Relaxed structures: P21/m HfS3(001) on Pm-3m BaSnO3(110)

4 cells of HfS3(001) on 3 of BaSnO3(110), with [010] along [1-11]; the film is strained by −0.6% and −0.9% in the plane and +0.7% along its normal. The learned potential PET-MAD placed the film on the substrate, for up to three pairs of terminations. DFT then relaxed up to 6 Å on each side of the interface, with the rest of the substrate held and the rest of the film rigid, and the same atoms of each slab alone.

The interface (21 Ba, 24 Hf, 63 O, 72 S and 21 Sn atoms), relaxed in r2SCAN+rVV10:
201
Lattice="4.1233 5.8312 0 -8.2465 5.8312 0 0 0 60.48" pbc="T T F"
O -6.184 4.471 7.308
O -2.061 4.47 7.308
O 2.063 4.471 7.308
Ba -4.122 5.684 8.317
Ba 0.001 5.684 8.317
Ba -4.122 11.515 8.317
O 0.001 2.621 8.46
O -4.122 8.452 8.46
O 0.001 8.452 8.46
Sn -2.06 2.974 8.557
Sn 2.063 2.974 8.557
Sn -2.06 8.805 8.557
O -6.185 7.136 9.756
O -2.061 7.136 9.756
O 2.062 7.136 9.756
O -2.065 4.23 10.129
O 2.058 4.23 10.129
O -2.065 10.061 10.129
O -0.001 0.017 11.388
Ba -0.002 2.889 11.438
Sn -6.185 5.826 11.392
O -4.124 5.848 11.388
Sn -2.062 5.826 11.392
O -0.001 5.848 11.388
Sn 2.061 5.826 11.392
Ba -4.126 8.72 11.438
Ba -0.003 8.72 11.438
O -2.062 1.458 12.861
O -6.185 4.373 12.861
O -2.062 4.373 12.861
O 2.062 4.373 12.861
O -6.185 7.289 12.861
O -2.062 7.289 12.861
Ba 0 0 14.318
O -4.123 2.916 14.318
Sn -2.062 2.916 14.318
O 0 2.916 14.318
Sn 2.062 2.916 14.318
Ba -4.123 5.831 14.318
Ba 0 5.831 14.318
O -4.123 8.747 14.318
Sn -2.062 8.747 14.318
O -2.062 1.458 15.776
O -6.185 4.373 15.776
O -2.062 4.373 15.776
O 2.062 4.373 15.776
O -6.185 7.289 15.776
O -2.062 7.289 15.776
O 0 0 17.234
Ba -4.123 2.916 17.234
Ba 0 2.916 17.234
Sn -6.185 5.831 17.234
O -4.123 5.831 17.234
Sn -2.062 5.831 17.234
O 0 5.831 17.234
Sn 2.062 5.831 17.234
Ba -4.123 8.747 17.234
O -2.062 1.458 18.692
O -6.185 4.373 18.692
O -2.062 4.373 18.692
O 2.062 4.373 18.692
O -6.185 7.289 18.692
O -2.062 7.289 18.692
Ba 0 0 20.15
O -4.123 2.916 20.15
Sn -2.062 2.916 20.15
O 0 2.916 20.15
Sn 2.062 2.916 20.15
Ba -4.123 5.831 20.15
Ba 0 5.831 20.15
O -4.123 8.747 20.15
Sn -2.062 8.747 20.15
O -2.062 1.458 21.607
O -6.185 4.373 21.607
O -2.062 4.373 21.607
O 2.062 4.373 21.607
O -6.185 7.289 21.607
O -2.062 7.289 21.607
Ba -0.005 2.888 23.047
Ba -4.117 8.745 23.029
Ba 0.005 8.726 23.037
O 0.002 0.036 23.067
Sn -6.19 5.834 23.071
Sn -2.06 5.843 23.086
O -0.012 5.825 23.071
Sn 2.069 5.819 23.069
O -4.109 5.863 23.075
O 2.047 4.221 24.306
O -2.026 10.048 24.256
O -2.07 4.392 24.579
O 2.011 7.181 24.639
O -6.187 7.158 24.7
O -2.011 7.222 24.672
O -0.043 2.733 25.912
Sn 2.07 2.975 25.904
Sn -2.055 8.882 25.885
Sn -2.068 2.931 25.965
Ba 0.019 5.753 26.05
O -4.101 8.562 25.955
O 0.024 8.583 25.99
Ba -4.13 5.824 26.06
Ba -4.142 11.624 26.275
O -6.145 4.657 26.958
O 1.987 4.5 27.06
O -2.098 4.426 27.539
S 0.135 7.148 29.064
S -2.24 4.486 29.21
S -4.407 5.962 29.204
S -6.266 7.247 29.152
S -2.359 8.794 29.249
S -4.037 10.013 29.168
S -0.147 2.944 29.297
S 1.864 6.002 29.304
Hf -2.147 2.268 30.716
Hf -6.31 5.118 30.7
Hf -0.115 5.073 30.681
Hf -4.293 8.002 30.739
S -4.243 3.661 31.639
S -2.18 6.556 31.644
S -0.114 0.731 31.663
S 1.946 3.653 31.663
S -1.138 3.675 32.6
S -5.289 6.549 32.597
S 0.917 6.577 32.554
S -3.206 9.476 32.581
Hf 0.917 2.193 33.511
Hf -3.207 5.108 33.511
Hf 2.978 5.108 33.511
Hf -1.145 8.024 33.511
S -0.959 1.348 35.066
S -3.397 3.05 35.073
S -5.082 4.263 35.066
S 1.103 4.263 35.066
S -7.521 5.966 35.073
S -1.336 5.966 35.073
S -3.021 7.179 35.066
S -5.459 8.881 35.073
S 1.176 2.015 38.161
S -1.262 3.72 38.151
S -2.948 4.93 38.161
S 3.237 4.93 38.161
S -5.385 6.636 38.151
S 0.8 6.636 38.151
S -0.886 7.846 38.161
S -3.324 9.552 38.151
Hf -3.133 2.865 39.716
Hf -7.256 5.78 39.716
Hf -1.071 5.78 39.716
Hf -5.195 8.696 39.716
S -1.068 1.409 40.63
S -5.191 4.325 40.63
S 0.994 4.325 40.63
S -3.13 7.24 40.63
S -2.099 4.322 41.577
S -6.223 7.238 41.577
S -0.038 7.238 41.577
S -4.161 10.153 41.577
Hf -0.037 2.867 42.492
Hf -4.16 5.783 42.492
Hf 2.025 5.783 42.492
Hf -2.099 8.698 42.492
S -1.913 2.022 44.047
S -6.036 4.938 44.047
S 0.149 4.938 44.047
S -3.974 7.853 44.047
S -0.228 0.809 44.054
S -4.351 3.725 44.054
S 1.834 3.725 44.054
S -2.289 6.64 44.054
S 0.222 2.689 47.142
S -2.216 4.395 47.132
S -3.901 5.605 47.142
S 2.284 5.605 47.142
S -6.339 7.31 47.132
S -0.154 7.31 47.132
S -1.84 8.52 47.142
S -4.277 10.226 47.132
Hf 0.037 0.624 48.697
Hf -4.087 3.539 48.697
Hf 2.098 3.539 48.697
Hf -2.025 6.455 48.697
S -2.023 2.08 49.604
S -6.147 4.996 49.604
S 0.038 4.996 49.604
S -4.085 7.911 49.604
S 1.069 2.08 50.548
S -3.054 4.996 50.548
S 3.13 4.996 50.548
S -0.993 7.911 50.548
Hf -0.994 3.54 51.459
Hf -5.117 6.456 51.459
Hf 1.068 6.456 51.459
Hf -3.056 9.371 51.459
S -1.184 1.484 53.023
S -2.875 2.688 53.011
S -5.307 4.4 53.023
S 0.878 4.4 53.023
S -6.998 5.604 53.011
S -0.813 5.604 53.011
S -3.245 7.316 53.023
S -4.936 8.52 53.011

The strained slab of P21/m HfS3(001) alone (24 Hf and 72 S atoms), relaxed in r2SCAN+rVV10:
96
Lattice="4.1233 5.8312 0 -8.2465 5.8312 0 0 0 38.4" pbc="T T F"
S -0.285 3.054 7.263
S -1.985 4.257 7.269
S -4.408 5.97 7.263
S 1.777 5.97 7.263
S -6.108 7.172 7.269
S 0.077 7.172 7.269
S -2.346 8.885 7.263
S -4.046 10.087 7.268
Hf -2.163 2.196 8.827
Hf -6.286 5.111 8.827
Hf -0.102 5.111 8.827
Hf -4.225 8.027 8.827
S -0.101 0.738 9.745
S -4.225 3.653 9.745
S 1.96 3.653 9.745
S -2.163 6.569 9.745
S -1.132 3.654 10.691
S -5.255 6.569 10.691
S 0.929 6.569 10.691
S -3.194 9.485 10.691
Hf 0.929 2.194 11.608
Hf -3.194 5.11 11.608
Hf 2.99 5.11 11.608
Hf -1.133 8.026 11.608
S -0.947 1.35 13.163
S -3.385 3.052 13.171
S -5.07 4.265 13.163
S 1.115 4.265 13.163
S -7.508 5.968 13.171
S -1.323 5.967 13.171
S -3.008 7.181 13.163
S -5.447 8.883 13.171
S -1.25 3.722 16.248
S -5.373 6.638 16.248
S 0.812 6.638 16.248
S -3.311 9.553 16.248
S 1.188 2.016 16.258
S -2.935 4.932 16.258
S 3.25 4.932 16.258
S -0.874 7.848 16.258
Hf -3.121 2.867 17.813
Hf -7.244 5.782 17.813
Hf -1.059 5.782 17.813
Hf -5.182 8.698 17.813
S -1.056 1.411 18.727
S -5.179 4.327 18.727
S 1.006 4.327 18.727
S -3.117 7.242 18.727
S -2.087 4.324 19.674
S -6.21 7.239 19.674
S -0.026 7.239 19.674
S -4.149 10.155 19.674
Hf -0.025 2.869 20.589
Hf -4.148 5.784 20.589
Hf 2.037 5.784 20.589
Hf -2.086 8.7 20.589
S -1.9 2.024 22.144
S -6.024 4.939 22.144
S 0.161 4.939 22.144
S -3.962 7.855 22.144
S -0.215 0.811 22.151
S -4.339 3.726 22.151
S 1.846 3.726 22.151
S -2.277 6.642 22.151
S 0.234 2.691 25.239
S -2.203 4.396 25.229
S -3.889 5.606 25.239
S 2.296 5.606 25.239
S -6.327 7.312 25.229
S -0.142 7.312 25.229
S -1.827 8.522 25.239
S -4.265 10.228 25.229
Hf 0.049 0.625 26.794
Hf -4.074 3.541 26.794
Hf 2.111 3.541 26.794
Hf -2.013 6.456 26.794
S -2.011 2.082 27.701
S -6.134 4.997 27.701
S 0.05 4.997 27.701
S -4.073 7.913 27.701
S 1.081 2.082 28.645
S -3.042 4.997 28.645
S 3.143 4.997 28.645
S -0.981 7.913 28.645
Hf -0.982 3.542 29.556
Hf -5.105 6.457 29.556
Hf 1.08 6.457 29.556
Hf -3.043 9.373 29.556
S -1.171 1.486 31.121
S -2.862 2.69 31.108
S -5.295 4.402 31.121
S 0.89 4.402 31.121
S -6.986 5.606 31.108
S -0.801 5.606 31.108
S -3.233 7.317 31.121
S -4.924 8.521 31.108
